Relaxed point defects in Ta2N (P-31m)

Each is one defect in a periodic cell, named by the atoms that it adds and removes. Nearby atoms may have rearranged, and its site needn't be the most stable one. Unless it was free, the lattice is the bulk crystal's, which may come from another functional.

Na in place of one Ta atom (N24NaTa47), relaxed in r2SCAN:
72
Lattice="0 0 9.8561 5.2922 9.1664 0 -10.5844 0 0" pbc="T T T"
N -5.31 0 0.018
Na -8.817 0 1.212
Ta -3.546 0 1.217
Ta -6.203 1.544 1.228
Ta -0.887 1.53 1.183
Ta -3.527 3.054 1.22
Ta 1.768 3.075 1.242
Ta -6.164 4.588 1.21
Ta -0.872 4.579 1.21
Ta -3.524 6.091 1.242
Ta 1.765 6.112 1.22
Ta -0.911 7.622 1.228
Ta 4.405 7.636 1.183
N -2.639 1.523 2.461
N -7.919 1.601 2.501
N -0.003 3.041 2.463
N -5.285 3.065 2.469
N -5.295 6.126 2.463
N 0.008 6.101 2.469
N -2.626 7.565 2.501
N 2.653 7.643 2.461
Ta -7.04 0 3.642
Ta -1.727 0 3.693
Ta -4.402 1.529 3.71
Ta -9.649 1.552 3.737
Ta -1.756 3.047 3.71
Ta -7.025 3.083 3.74
Ta -4.409 4.584 3.714
Ta 0.883 4.582 3.714
Ta -7.048 6.12 3.71
Ta -1.733 6.084 3.74
Ta -4.357 7.615 3.737
Ta 0.89 7.638 3.71
N -10.569 0 4.931
N -5.308 0 4.911
N -2.645 4.569 4.94
N 2.647 4.597 4.94
Ta -3.54 0 6.132
Ta -6.187 1.538 6.115
Ta -0.882 1.526 6.14
Ta -3.54 3.047 6.141
Ta 1.752 6.119 6.141
Ta -0.894 7.629 6.115
Ta 4.41 7.64 6.14
Ta -8.821 0 6.153
Ta 1.762 3.063 6.151
Ta -6.184 4.596 6.16
Ta -0.891 4.57 6.16
Ta -3.53 6.103 6.151
N -7.941 1.54 7.384
N -2.661 1.529 7.378
N 0.001 3.033 7.406
N -5.304 3.052 7.387
N -5.291 6.134 7.406
N -0.012 6.114 7.387
N -2.648 7.627 7.384
N 2.631 7.637 7.378
Ta -7 0 8.559
Ta -1.802 0 8.616
Ta -4.417 1.539 8.646
Ta -1.771 3.051 8.634
Ta -4.419 4.578 8.644
Ta 0.873 4.588 8.644
Ta 3.521 6.115 8.634
Ta 0.875 7.627 8.646
Ta -9.7 1.517 8.672
Ta -7.066 3.044 8.654
Ta -1.774 6.122 8.654
Ta -4.407 7.649 8.672
N -0.065 0 9.806
N -2.651 4.575 9.851
N 2.642 4.592 9.851
